Relaxed surfaces of Mg3MoO6 (R-3)

Miller indices refer to the conventional cell with roughly a = 8.6 Å, c = 10.3 Å. A slab's termination, or an adsorbate's site, needn't be the most stable one. Unless it was free, the lattice is the bulk crystal's, which may come from another functional.

A (01-12) slab (18 Mg, 6 Mo and 36 O atoms), relaxed in r2SCAN+rVV10:
60
Lattice="5.9897 0 0 0 8.5884 0 0 0 26.2099" pbc="T T F"
O 5.633 3.109 7.36
O 2.949 7.481 7.432
Mg 3.963 2.162 7.742
O 4.942 5.731 7.814
O 2.107 1.513 7.859
Mg 4.897 7.623 7.972
Mg 3.024 5.629 8.462
Mo 5.567 4.251 8.732
O 3.603 3.721 8.817
Mo 2.286 8.556 8.806
O 4.325 0.64 8.863
O 0.599 7.847 8.871
O 1.282 4.922 8.967
Mg 2.035 2.937 9.777
O 2.917 7.03 9.922
O 0.025 2.818 10.002
Mg 5.705 0.861 10.291
O 2 0.925 10.44
O 5.129 5.199 10.488
Mg 0.864 6.376 10.519
O 5.681 7.722 11.444
O 2.796 3.31 11.538
Mg 3.9 6.436 11.547
Mg 5.017 3.557 11.715
O 4.79 1.524 12.076
O 1.882 5.869 12.128
Mg 2.745 1.329 12.304
O 3.527 7.961 12.947
Mo 5.319 0 13.105
O 0.522 3.646 13.093
Mo 2.324 4.294 13.105
O 4.126 4.942 13.117
O 1.122 0.627 13.263
Mg 1.903 7.26 13.906
O 2.766 2.719 14.082
O 5.848 7.065 14.133
Mg 5.621 5.031 14.495
Mg 0.748 2.152 14.663
O 1.853 5.279 14.672
O 4.957 0.866 14.766
Mg 3.785 2.213 15.691
O 5.51 3.39 15.722
O 2.648 7.663 15.77
Mg 4.933 7.727 15.919
O 4.624 5.771 16.208
O 1.732 1.558 16.288
Mg 2.614 5.652 16.432
O 3.366 3.667 17.242
O 4.049 0.741 17.339
O 0.324 7.948 17.347
Mo 2.362 0.033 17.404
O 1.045 4.867 17.393
Mo 5.072 4.337 17.478
Mg 1.624 2.96 17.748
Mg 5.741 0.965 18.238
O 5.697 2.858 18.396
O 2.542 7.076 18.351
Mg 0.685 6.427 18.468
O 1.699 1.107 18.778
O 5.005 5.479 18.85

A (21-34) slab (36 Mg, 12 Mo and 72 O atoms), relaxed in r2SCAN+rVV10 with the first 40 atoms held:
120
Lattice="5.9897 0 0 0.3353 19.0965 0 0 0 24.8464" pbc="T T F"
Mg 4.225 10.555 11.043
Mg 6.154 13.76 11.147
O 4.026 17.01 11.059
O 4.973 0.208 11.207
O 0.861 7.374 11.169
O 2.219 9.795 11.322
Mg 3.258 19.036 11.379
O 2.982 2.097 11.519
O 5.283 4.165 11.477
Mo 2.66 7.941 11.485
O 6.026 11.717 11.493
O 2.337 13.786 11.451
Mo 5.822 17.49 11.485
O 3.1 6.087 11.648
Mg 2.397 15.943 11.591
Mg 5.155 2.123 11.823
O 4.458 8.509 11.801
O 0.346 15.674 11.763
Mg 1.094 5.328 11.927
O 1.628 17.969 11.911
Mg 4.057 4.869 12.919
O 3.859 11.325 12.935
O 0.693 1.688 13.045
Mg 5.986 8.074 13.023
O 5.141 13.619 13.084
O 2.052 4.11 13.198
O 2.17 8.1 13.327
Mg 3.09 13.35 13.256
Mo 2.492 2.256 13.361
O 5.858 6.032 13.37
Mo 5.654 11.804 13.361
O 3.15 15.508 13.396
O 5.45 17.576 13.353
O 2.932 0.401 13.525
Mg 2.229 10.257 13.467
O 0.178 9.989 13.639
O 4.291 2.823 13.678
Mg 5.323 15.534 13.7
O 1.46 12.283 13.788
Mg 1.262 18.739 13.804
O 2.83 1.502 6.632
O 0.332 8.09 7.328
O 4.021 9.385 7.283
O 5.378 11.523 7.396
Mg 4.342 2.578 7.452
O 1.438 18.536 7.549
Mg 0.44 6.026 7.569
O 2.312 6.267 7.613
O 3.892 17.608 7.608
O 5.879 3.963 7.693
Mo 2.817 0.104 7.784
Mg 2.454 8.206 7.791
Mo 5.744 9.778 7.838
Mg 3.293 11.299 7.796
O 3.322 13.294 7.793
O 5.779 15.349 7.767
O 1.604 10.237 8.011
Mg 5.5 13.511 8.082
Mg 1.195 16.567 8.076
O 4.5 0.877 8.364
Mg 4.517 16.22 8.977
O 3.793 3.617 9.13
Mg 0.103 0.27 9.239
O 5.19 5.954 9.233
Mg 3.087 5.656 9.26
O 1.043 13.036 9.327
O 2.498 15.534 9.261
O 2.168 0.575 9.532
Mo 2.836 13.704 9.531
Mo 5.657 4.061 9.571
O 5.525 9.666 9.63
O 6.224 17.379 9.644
O 3.171 7.834 9.655
O 3.279 11.681 9.765
O 0.2 2.312 9.882
Mg 2.243 2.615 9.851
O 1.435 4.616 9.964
O 4.594 14.103 9.978
Mg 5.224 7.701 10.121
Mg 1.367 11.116 10.097
Mg 5.917 2.496 14.726
Mg 4.12 18.178 14.75
O 3.716 5.581 14.883
O 0.893 15.19 14.868
Mg 2.909 7.581 14.996
O 4.951 7.885 14.965
O 2.208 17.612 15.081
O 5.617 0.531 15.217
O 1.981 2.363 15.191
O 5.252 11.915 15.203
Mo 5.484 6.136 15.275
O 2.983 9.622 15.315
Mo 2.65 15.59 15.315
O 4.444 16.258 15.52
O 5.951 4.243 15.614
Mg 2.064 4.541 15.586
Mg 5.048 9.927 15.608
O 2.988 13.76 15.585
O 1.359 6.58 15.716
Mg 0.969 13.073 15.87
O 0.651 9.32 16.482
Mg 4.291 12.726 16.77
Mg 5.976 15.783 16.765
O 3.883 19.056 16.835
Mo 5.397 0.418 17.008
Mg 2.697 1.991 17.055
Mo 2.334 10.093 17.062
O 5.698 13.944 17.079
O 2.165 15.999 17.053
Mg 2.193 17.994 17.05
O 2.839 3.93 17.234
O 5.262 6.234 17.154
O 1.594 11.685 17.239
Mg 4.712 4.171 17.277
O 4.048 10.757 17.297
Mg 0.809 7.619 17.395
O 6.099 17.771 17.45
O 4.819 2.107 17.518
O 1.13 0.812 17.563
O 2.322 8.695 18.214

A (12-32) slab (48 Mg, 16 Mo and 96 O atoms), relaxed in r2SCAN+rVV10 with the first 56 atoms held:
160
Lattice="8.3513 0 0 -0.2405 10.468 0 0 0 35.4275" pbc="T T F"
O 5.18 0.487 14.223
O 5.11 5.834 14.292
O 2.433 5.185 14.44
O 7.545 7.957 14.639
O 2.395 10.393 14.551
O 7.528 2.695 14.655
Mg 0.59 6.312 14.799
Mg 6.963 0.633 15.128
Mg 4.121 9.328 15.39
Mg 2.143 3.648 15.718
O 3.539 2.004 15.878
O 3.556 7.265 15.862
O 0.097 10.036 15.966
O 0.3 4.776 16.077
O 5.974 4.127 16.225
O 5.904 9.474 16.294
Mg 1.973 0.597 16.497
Mo 7.63 3.219 16.486
Mg 4.935 5.841 16.475
Mo 7.51 8.453 16.486
O 0.935 2.311 16.747
O 0.764 7.432 16.679
O 6.608 1.661 16.895
O 6.571 6.87 17.006
O 3.37 4.433 17.094
O 3.112 9.64 17.11
Mg 4.766 2.789 17.254
Mg 2.547 7.578 17.583
Mg -0.054 5.805 17.845
Mg 6.318 0.125 18.173
O 7.732 3.742 18.317
O 7.474 8.949 18.333
O 4.273 6.513 18.421
O 4.476 1.253 18.532
O 1.798 0.604 18.681
O 1.728 5.951 18.749
Mg 0.76 2.318 18.93
Mo 3.334 4.93 18.941
Mo 3.214 10.164 18.941
Mg 5.908 7.542 18.952
O 4.94 3.909 19.134
O 4.87 9.255 19.202
O 2.192 8.606 19.35
O 7.545 0.91 19.55
O 2.395 3.347 19.462
O 7.288 6.117 19.566
Mg 0.349 9.734 19.709
Mg 6.722 4.054 20.038
Mg 4.121 2.282 20.3
Mg 1.902 7.07 20.628
O 3.556 0.219 20.772
O 3.298 5.426 20.788
O 0.097 2.99 20.876
O 0.059 8.198 20.988
O 5.733 7.549 21.136
O 5.904 2.427 21.204
O 3.792 2.222 7.257
Mg 3.432 0.361 7.886
O 2.649 8.869 7.927
O 7.662 1.946 8.343
O 4.819 4.553 8.477
Mg 6.578 3.468 8.634
O 4.784 9.91 8.654
Mo 3.721 3.147 8.776
O 2.014 3.858 8.797
Mg 6.492 0.635 9.114
O 5.338 7.385 9.219
Mo 3.81 8.371 9.189
O 2.598 1.313 9.343
Mg 0.869 2.262 9.348
O 5.23 2.192 9.489
O 2.84 6.755 9.621
O 7.743 4.583 9.713
Mg 1.329 5.45 9.693
O 7.581 9.605 9.804
Mg 6.992 7.649 10.327
Mg 4.444 5.675 10.394
O 3.779 3.797 10.831
O 0.308 6.7 10.869
O 3.411 9.059 10.861
Mg 2.363 0.306 10.979
O 0.543 1.371 11.157
O 6.255 0.697 11.353
O 6.147 6.056 11.41
Mg 5.074 2.384 11.492
Mo 7.624 10.238 11.529
Mo 7.689 4.934 11.586
Mg 1.903 7.626 11.61
O 1.06 4.321 11.748
O 0.964 9.382 11.902
O 6.572 8.705 12.027
O 6.833 3.378 12.064
O 3.681 0.964 12.204
O 3.393 6.218 12.192
Mg 4.784 9.825 12.347
Mg 2.861 4.143 12.593
Mg 0.18 2.272 12.953
Mg 6.308 7.165 13.278
O 7.987 0.312 13.42
O 7.687 5.537 13.405
O 4.526 3.085 13.496
O 4.432 8.317 13.613
O 1.99 2.528 13.752
O 1.777 7.628 13.76
Mo 3.442 6.728 14.013
Mg 0.745 9.369 14.011
Mo 3.592 1.504 14.05
Mg 6.131 4.122 14.077
Mo 7.492 1.411 21.377
Mg 1.747 4.014 21.416
Mo 7.402 6.654 21.414
Mg 4.712 9.26 21.35
O 0.742 0.386 21.676
O 0.716 5.755 21.667
O 6.411 5.065 21.814
O 6.317 10.297 21.931
O 3.097 2.602 22.008
O 3.156 7.845 22.022
Mg 4.535 6.217 22.149
Mg 2.553 0.642 22.474
Mg 7.983 9.239 22.834
Mg 6.059 3.557 23.08
O 7.403 1.95 23.224
O 7.451 7.164 23.235
O 4.272 4.677 23.401
O 4.011 10.004 23.364
O 1.528 4.001 23.525
O 1.432 9.062 23.68
Mg 0.59 5.756 23.817
Mo 3.155 8.448 23.841
Mg 6.01 0.531 23.936
Mo 3.219 3.144 23.898
O 4.697 7.326 24.018
O 4.828 2.217 24.075
O 2.189 1.544 24.271
Mg 0.369 2.608 24.449
O 7.433 4.324 24.567
O 2.184 6.682 24.558
O 7.064 9.586 24.597
Mg 6.4 7.707 25.034
Mg 3.852 5.733 25.1
O 3.263 3.777 25.624
Mg 1.163 7.932 25.735
O 3.101 8.8 25.714
O 8.003 6.628 25.806
O 5.854 0.722 25.939
Mg 1.863 0.652 26.08
O 0.135 1.601 26.085
Mo 7.033 5.011 26.239
O 5.505 5.998 26.208
Mg 4.592 2.279 26.314
O 0.478 9.525 26.631
Mo 7.122 10.235 26.652
O 6.059 3.472 26.774
Mg 4.266 9.915 26.794
O 6.025 8.829 26.951
O 3.422 0.968 27.084
Mg 7.652 2.553 27.542
O 8.195 4.514 27.501
O 7.291 0.693 28.171
